Relaxed structures from a DFT study of an N dangling bond (backed by two Si and one Ga) near the interface of Si3N4 on the polar faces of GaN

They can include metastable forms and reference structures, such as a clean host or a free molecule. Learned potentials proposed many of the starting structures, and made any amorphous part.

A periodic cell (Ga150H41N292Si100, charge -1), relaxed in HSE06:
583
Lattice="11.0371 11.4701 0 -11.9201 11.4701 0 -0.2932 -0.2245 23.9293" pbc="T T T"
H -4.231 10.298 0.021
H 7.248 10.297 0.024
N -1.757 12.702 0.441
N 9.721 12.703 0.445
N 0.03 6.631 0.538
N -0.411 18.1 0.538
N -2.294 4.408 0.682
N -2.736 15.876 0.682
N 0.763 3.568 0.833
N 2.167 8.858 0.838
N -0.939 9.636 0.79
N -7.173 11.088 0.774
N 4.304 11.089 0.775
N -4.925 13.435 0.816
N 6.554 13.436 0.817
N -8.08 14.185 0.836
N 3.398 14.185 0.835
N 0.322 15.038 0.831
N -5.787 16.452 0.762
N 5.691 16.452 0.76
N 1.725 20.328 0.837
N -1.381 21.107 0.791
N 3.057 5.777 0.885
N -3.172 7.358 0.928
N -6.212 8.079 0.899
N 5.266 8.079 0.901
N -10.234 11.903 0.861
N 1.245 11.903 0.86
N 2.616 17.248 0.883
N -3.614 18.828 0.929
N -4.06 10.402 1.009
N 7.419 10.402 1.011
Ga -2.246 10.974 1.318
Ga 9.232 10.972 1.321
Ga -3.179 13.97 1.251
Ga 8.299 13.97 1.253
Ga 0.404 1.682 1.361
Ga -0.526 4.876 1.414
Ga 4.755 6.261 1.418
Ga 1.781 7.03 1.368
Ga -1.343 7.841 1.352
Ga 0.841 10.183 1.396
Ga -5.389 11.74 1.448
Ga 6.089 11.74 1.45
Ga -0.038 13.153 1.358
Ga -6.228 14.644 1.409
Ga 5.25 14.644 1.408
Ga -0.968 16.346 1.412
Ga 4.313 17.731 1.418
Ga 1.339 18.5 1.367
Ga -1.784 19.31 1.351
Ga 0.399 21.653 1.396
Ga 2.584 4.083 1.466
Ga -3.632 5.562 1.457
Ga -7.561 9.339 1.494
Ga 3.918 9.339 1.495
Ga -8.543 12.372 1.452
Ga 2.935 12.373 1.453
Ga 2.141 15.554 1.465
Ga -4.073 17.032 1.457
Ga -4.478 8.615 1.563
Ga 7.001 8.614 1.565
N 0.355 1.742 3.338
N -0.511 4.832 3.336
N -1.372 7.846 3.314
N -2.259 10.938 3.298
N 9.22 10.937 3.3
N -0.087 13.212 3.336
N -3.122 13.975 3.268
N 8.357 13.975 3.271
N -0.953 16.302 3.333
N -1.814 19.315 3.313
N 2.57 3.999 3.409
N -3.603 5.549 3.378
N 4.817 6.316 3.388
N 1.691 7.089 3.354
N -7.569 9.363 3.412
N 3.91 9.363 3.414
N 0.814 10.122 3.367
N -5.387 11.664 3.401
N 6.092 11.664 3.403
N -8.444 12.417 3.404
N 3.035 12.417 3.404
N -6.266 14.731 3.369
N 5.212 14.731 3.369
N 2.128 15.47 3.407
N -4.044 17.019 3.377
N 4.375 17.786 3.387
N 1.249 18.559 3.352
N 0.373 21.592 3.367
N -4.475 8.612 3.465
N 7.004 8.611 3.467
Ga 0.803 3.509 3.999
Ga -2.267 4.267 3.982
Ga 3.025 5.805 3.982
Ga -0.052 6.6 4.019
Ga -3.127 7.333 4.019
Ga 2.122 8.861 4.025
Ga -0.949 9.647 3.98
Ga -4.022 10.427 4.01
Ga 7.457 10.426 4.012
Ga -10.237 11.92 3.987
Ga 1.241 11.922 3.987
Ga -1.828 12.707 3.993
Ga 9.651 12.706 3.995
Ga -4.907 13.465 3.957
Ga 6.571 13.465 3.957
Ga -8.018 14.203 4.03
Ga 3.459 14.203 4.03
Ga 0.361 14.979 3.998
Ga -2.708 15.737 3.981
Ga -5.816 16.499 4.023
Ga 5.661 16.499 4.022
Ga 2.582 17.275 3.981
Ga -0.494 18.069 4.018
Ga -3.567 18.802 4.021
Ga 1.68 20.329 4.025
Ga -1.39 21.114 3.981
Ga -6.249 8.082 4.06
Ga 5.23 8.082 4.061
Ga -7.134 11.156 4.058
Ga 4.344 11.157 4.059
N -2.263 4.272 5.933
N 3.023 5.802 5.947
N -0.951 9.644 5.938
N -4.912 13.454 5.929
N 6.566 13.454 5.93
N -2.705 15.742 5.929
N 2.58 17.272 5.945
N -1.392 21.112 5.939
N -1.385 1.219 5.957
N 0.809 3.508 5.954
N -0.066 6.58 5.964
N -3.135 7.341 5.959
N -6.252 8.092 5.992
N 5.228 8.092 5.994
N -9.348 8.87 5.971
N 2.131 8.872 5.972
N -4.024 10.411 5.96
N 7.455 10.41 5.962
N -7.135 11.155 6
N 4.344 11.156 6.001
N -10.232 11.924 5.96
N 1.246 11.925 5.959
N -1.827 12.691 5.955
N -8.017 14.209 5.978
N 3.461 14.21 5.978
N 0.368 14.978 5.95
N -5.803 16.5 5.962
N 5.674 16.5 5.962
N -0.508 18.049 5.96
N -3.576 18.81 5.959
Ga 0.381 1.728 6.625
Ga -2.716 2.489 6.587
Ga 2.578 4.02 6.601
Ga -0.499 4.785 6.593
Ga -3.595 5.549 6.567
Ga 4.786 6.295 6.603
Ga 1.714 7.082 6.596
Ga -1.376 7.875 6.605
Ga -4.475 8.622 6.581
Ga 7.007 8.619 6.583
Ga -7.585 9.367 6.616
Ga 3.896 9.368 6.616
Ga -10.67 10.146 6.624
Ga 0.809 10.15 6.622
Ga -2.263 10.91 6.614
Ga 9.217 10.905 6.616
Ga -5.36 11.677 6.602
Ga 6.119 11.675 6.602
Ga -8.473 12.431 6.624
Ga 3.004 12.433 6.625
Ga -0.062 13.2 6.626
Ga -3.156 13.962 6.589
Ga -6.245 14.711 6.595
Ga 5.231 14.71 6.594
Ga 2.134 15.491 6.603
Ga -0.941 16.255 6.594
Ga -4.033 17.018 6.571
Ga 4.34 17.766 6.602
Ga 1.269 18.55 6.599
Ga -1.816 19.341 6.609
N -2.719 2.492 8.539
N -0.487 4.787 8.543
N -3.599 5.56 8.503
N -6.691 6.283 8.547
N 4.791 6.284 8.548
N 1.718 7.083 8.536
N -4.483 8.623 8.523
N 6.999 8.621 8.524
N -3.161 13.965 8.537
N -6.252 14.704 8.543
N 5.225 14.702 8.544
N -0.928 16.255 8.536
N -4.037 17.029 8.503
N 1.273 18.551 8.536
N 0.389 1.723 8.596
N 2.578 4.015 8.557
N -1.37 7.901 8.553
N -7.588 9.351 8.553
N 3.893 9.352 8.553
N -10.664 10.141 8.591
N 0.815 10.144 8.591
N -2.266 10.906 8.572
N 9.216 10.902 8.574
N -5.373 11.661 8.56
N 6.108 11.66 8.562
N -8.474 12.431 8.578
N 3.005 12.432 8.578
N -0.054 13.195 8.594
N 2.134 15.484 8.556
N -1.81 19.365 8.554
Ga -2.274 4.295 9.131
Ga -0.054 6.598 9.141
Ga -3.145 7.35 9.124
Ga -6.247 8.076 9.145
Ga 5.237 8.077 9.146
Ga -2.707 15.769 9.147
Ga -3.582 18.815 9.135
Ga -1.392 1.22 9.197
Ga 0.835 3.51 9.241
Ga -5.352 5.012 9.16
Ga 3.016 5.796 9.201
Ga -9.348 8.849 9.227
Ga 2.134 8.856 9.223
Ga -4.036 10.395 9.194
Ga 7.444 10.39 9.194
Ga -7.159 11.135 9.181
Ga 4.319 11.137 9.18
Ga -1.835 12.698 9.2
Ga -4.925 13.447 9.191
Ga 6.551 13.445 9.191
Ga -8.02 14.216 9.218
Ga 3.452 14.218 9.221
Ga -5.785 16.483 9.166
Ga 2.569 17.264 9.205
Ga -0.497 18.055 9.159
Ga -0.935 9.678 9.289
Ga -10.214 11.904 9.284
Ga 1.262 11.911 9.284
Ga 0.387 14.985 9.253
Ga -1.374 21.135 9.294
N -3.135 7.37 11.037
N -3.574 18.837 11.044
N -1.414 1.234 11.136
N -2.278 4.333 11.054
N -5.335 4.976 11.109
N 3.007 5.797 11.145
N -0.06 6.629 11.059
N -6.233 8.037 11.08
N 5.248 8.04 11.08
N -7.199 11.082 11.115
N 4.282 11.085 11.114
N -1.859 12.708 11.135
N -2.712 15.803 11.056
N -5.775 16.449 11.114
N 2.566 17.265 11.146
N -0.498 18.087 11.065
N 0.831 3.524 11.235
N -9.333 8.824 11.18
N 2.146 8.826 11.178
N -4.051 10.388 11.162
N 7.43 10.387 11.161
N -4.93 13.425 11.152
N 6.553 13.427 11.157
N -8.023 14.22 11.171
N 3.455 14.222 11.173
N 0.393 14.987 11.229
N -0.929 9.738 11.319
N -10.204 11.888 11.26
N 1.275 11.889 11.26
N -1.367 21.198 11.319
Ga -2.703 2.555 11.699
Ga -0.516 4.861 11.652
Ga -3.608 5.615 11.716
Ga -6.685 6.239 11.711
Ga 4.803 6.244 11.709
Ga -1.389 7.893 11.733
Ga -4.483 8.58 11.707
Ga 7.005 8.574 11.713
Ga -5.445 11.625 11.719
Ga 6.037 11.62 11.719
Ga -3.145 14.038 11.708
Ga -4.034 17.08 11.746
Ga 0.355 1.704 11.844
Ga 1.676 7.046 11.817
Ga -7.552 9.269 11.754
Ga 3.933 9.273 11.751
Ga -6.249 14.683 11.776
Ga 5.222 14.68 11.778
Ga -0.948 16.321 11.758
Ga 1.226 18.508 11.829
Ga -1.822 19.34 11.764
Ga 2.609 4.046 11.923
Ga -2.356 11.005 11.876
Ga 9.133 10.985 11.865
Ga -8.431 12.424 11.861
Ga 3.046 12.428 11.861
Ga -0.089 13.185 11.853
Ga 2.15 15.518 11.933
Ga -10.553 10.09 12.012
Ga 0.928 10.1 12.006
H 0.216 1.522 13.389
H -8.189 12.579 13.444
H 3.299 12.573 13.443
H -0.226 12.99 13.393
N -3.011 14.428 13.547
N -2.526 2.942 13.55
N -0.68 5.19 13.586
N -3.391 5.762 13.631
N -6.46 6.079 13.605
N 5 6.095 13.606
N -1.488 7.805 13.629
N -4.501 8.26 13.594
N 6.981 8.278 13.602
N -5.814 11.486 13.553
N 5.671 11.48 13.553
N -1.151 16.649 13.6
N 1.397 7.12 13.739
N -7.43 8.659 13.743
N 4.056 8.671 13.743
N -3.872 17.231 13.66
N 0.947 18.586 13.739
N -1.923 19.293 13.653
N 2.95 4.269 13.801
N 2.504 15.738 13.805
N -2.903 11.474 13.935
N 8.589 11.462 13.94
N -6.343 14.598 13.874
N 5.138 14.591 13.874
H -0.013 4.529 14.008
N -9.912 9.81 13.959
N 1.562 9.8 13.955
Si -2.32 4.563 14.077
Si -3.083 7.403 14.149
H -7.228 9.59 14.134
H 4.26 9.604 14.127
H -5.37 14.853 14.084
H 6.105 14.851 14.092
Si -2.709 16.063 14.069
Si -5.991 7.591 14.193
Si 5.498 7.599 14.195
Si -0.683 18.193 14.242
Si -3.516 18.867 14.151
Si -0.222 6.828 14.262
H -0.053 14.27 14.396
Si -7.365 16.11 14.36
Si 4.102 16.101 14.367
H 0.458 2.652 14.467
Si 2.381 8.33 14.478
H -2.16 10.995 14.492
H 9.326 10.963 14.487
Si 1.919 19.786 14.478
Si -4.518 11.188 14.625
Si 6.964 11.171 14.623
Si -6.31 12.809 14.589
Si 5.177 12.805 14.588
Si -3.095 13.212 14.716
Si 8.406 13.177 14.714
N 0.559 3.396 15.16
Si 0.903 10.592 15.249
N 0.125 14.815 15.236
Si 2.18 3.908 15.273
Si -10.58 10.591 15.253
N -4.67 12.842 15.302
N 6.829 12.839 15.289
Si 1.711 15.384 15.272
N -10.394 12.27 15.511
N 1.113 12.26 15.495
N -2.267 4.32 15.744
N -0.8 10.674 15.658
N -2.752 15.776 15.746
N -1.244 22.117 15.68
N 2.937 14.221 15.846
N -1.37 1.834 15.91
N -5.788 7.643 15.904
N 5.688 7.646 15.908
N -3.014 7.85 15.854
N -4.892 10.171 15.923
N 6.59 10.17 15.931
N -7.263 11.935 15.906
N 4.229 11.939 15.903
N -1.836 13.312 15.906
N -8.553 14.209 15.852
N -3.458 19.318 15.864
N -0.393 6.781 16.011
N -0.836 18.238 16.015
N -7.222 16.298 16.092
N 4.27 16.305 16.096
Si -0.859 3.457 16.173
N -8.676 8.039 16.172
N 2.801 8.039 16.17
Si -0.516 12.318 16.244
Si -1.317 14.949 16.156
Si -0.092 0.8 16.283
Si -8.896 12.645 16.281
Si 2.594 12.658 16.271
H -2.427 5.11 16.353
N 1.948 5.252 16.405
Si -4.445 8.585 16.432
Si 7.038 8.58 16.438
H -2.927 16.564 16.351
N 1.511 16.723 16.416
Si -1.674 7.586 16.893
Si -7.105 7.925 16.898
Si 4.373 7.931 16.9
N -10.189 10.027 16.895
N 1.273 10.015 16.89
Si -6.207 10.863 16.913
Si 5.274 10.865 16.916
Si -2.11 19.038 16.887
Si -7.389 14.808 16.986
Si 4.097 14.812 16.983
H -5.513 13.517 17.061
H 5.973 13.515 17.066
Si 0.041 17.212 17.148
Si 3.443 5.393 17.205
Si 0.491 5.75 17.152
Si 3.004 16.861 17.206
Si -0.379 10.223 17.278
Si -0.805 21.662 17.297
N -7.233 9.575 17.522
N 4.238 9.58 17.519
N -0.41 4.213 17.614
Si -8.968 9.159 17.593
Si 2.503 9.164 17.591
N -0.869 15.688 17.615
N -6.235 13.821 17.72
N 5.251 13.824 17.72
H -4.667 6.05 17.842
N -1.182 8.927 17.92
N -9.33 12.826 17.928
N 2.157 12.825 17.919
H -5.117 17.528 17.854
N -1.617 20.378 17.935
N -0.141 0.31 18.005
N -0.582 11.805 17.984
N -2.077 6.435 18.087
N 4.059 6.699 18.102
N -4.393 8.768 18.148
N -2.525 17.909 18.1
N 3.625 18.168 18.103
N 3.498 4.003 18.207
N 7.077 8.768 18.154
N -5.075 11.587 18.171
N 6.403 11.588 18.176
N 3.069 15.473 18.211
H -9.878 12.086 18.338
H 1.588 12.092 18.313
N 0.602 6.75 18.583
H -3.151 13.611 18.608
N 0.16 18.212 18.59
H 8.299 13.614 18.687
Si -3.546 5.994 18.795
Si -3.992 17.467 18.801
Si -4.106 10.362 18.87
Si 7.367 10.359 18.877
Si -9.247 14.198 18.941
Si 2.24 14.196 18.934
Si -1.862 15.365 19.043
N -1.824 2.209 19.122
Si -1.413 3.891 19.05
Si -6.012 12.746 19.148
N -2.279 13.683 19.125
Si 5.461 12.748 19.151
N -3.119 4.429 19.34
N -9.366 8.844 19.33
N 2.111 8.846 19.331
N -3.569 15.901 19.342
Si -1.111 0.681 19.418
Si -0.91 6.516 19.371
Si -1.55 12.165 19.402
Si -1.354 17.982 19.375
N -2.495 10.679 19.487
N 8.978 10.671 19.497
Si -1.366 9.303 19.622
Si -1.81 20.763 19.631
Si -4.974 8.127 19.711
Si 6.502 8.124 19.717
Si 4.275 6.278 19.821
Si 3.835 17.749 19.82
Si 1.603 7.267 19.932
Si 1.16 18.733 19.93
N 1.299 3.031 19.967
N -6.938 11.405 19.952
N 4.541 11.4 19.956
N 0.871 14.502 19.966
N -0.546 4.982 20.075
N -8.111 13.764 20.129
N 3.384 13.757 20.117
N -0.993 16.445 20.081
N -3.977 6.862 20.245
N -6.496 16.374 20.18
N 4.989 16.375 20.182
N 2.561 5.862 20.269
N -1.58 7.781 20.31
N -6.579 7.927 20.268
N 4.895 7.925 20.269
N -4.833 9.755 20.311
N 6.641 9.753 20.318
N 2.125 17.333 20.271
N -4.424 18.332 20.255
N -2.022 19.245 20.323
Si -4.367 4.048 20.436
N -5.526 13.95 20.363
N 5.961 13.951 20.364
Si -4.81 15.515 20.436
N -9.778 11.788 20.505
N 1.702 11.79 20.503
Si 1.126 4.659 20.61
N -0.024 9.893 20.578
Si -9.758 10.061 20.569
Si 1.721 10.064 20.569
Si 0.684 16.129 20.606
N -0.465 21.359 20.58
Si -6.692 9.741 20.795
Si 4.785 9.74 20.799
Si -8.145 12.2 20.799
Si 3.335 12.199 20.799
Si -7.025 14.834 20.757
Si 4.458 14.833 20.754
Si 0.694 13.074 21.046
N -0.486 0.934 21.139
Si 1.134 1.6 21.052
H -0.382 10.709 21.088
N -0.926 12.411 21.128
H -0.823 22.168 21.099
Si -2.783 7.377 21.462
N 0.694 7.364 21.547
H 0.148 8.222 21.495
Si -3.228 18.844 21.469
H -0.292 19.689 21.497
N 0.256 18.832 21.55
N -8.333 9.888 21.663
N 3.142 9.887 21.666
Si -4.212 10.092 21.909
Si 7.264 10.09 21.914
N -3.545 11.748 22.149
N -4.113 4.303 22.174
N 7.931 11.748 22.154
N -4.556 15.768 22.174
N 0.773 4.83 22.32
N -3.276 8.742 22.32
N 8.2 8.742 22.327
N 0.334 16.298 22.319
N -1.933 6.028 22.358
N -5.943 10.148 22.395
N 5.532 10.146 22.4
N -7.401 15.1 22.416
N 4.078 15.1 22.413
N -2.376 17.496 22.363
Si -1.668 1.255 22.503
N 1.677 2.302 22.537
N -1.355 3.032 22.525
H -4.348 12.291 22.483
H 7.128 12.291 22.486
N -7.845 12.406 22.475
N 3.634 12.406 22.475
Si -2.108 12.727 22.496
N 1.236 13.77 22.536
N -1.797 14.501 22.525
H -5.988 6.116 22.565
H 5.491 6.115 22.566
Si -0.168 6.235 22.64
Si -0.609 17.703 22.639
Si -2.507 4.397 22.836
Si -2.95 15.865 22.835
Si -6.132 16.187 22.939
Si 5.346 16.188 22.938
Si 0.381 3.352 23.04
Si -7.422 10.826 22.951
Si 4.054 10.826 22.953
Si -8.491 13.873 23.043
Si 2.986 13.873 23.043
Si -0.06 14.822 23.038
H 1.929 8.636 23.748
H -1.301 9.396 23.701
H 1.486 20.105 23.746
H -1.745 20.866 23.701
H -3.515 7.292 23.848
H -6.465 7.907 23.811
H 5.015 7.909 23.813
H -3.957 18.763 23.849
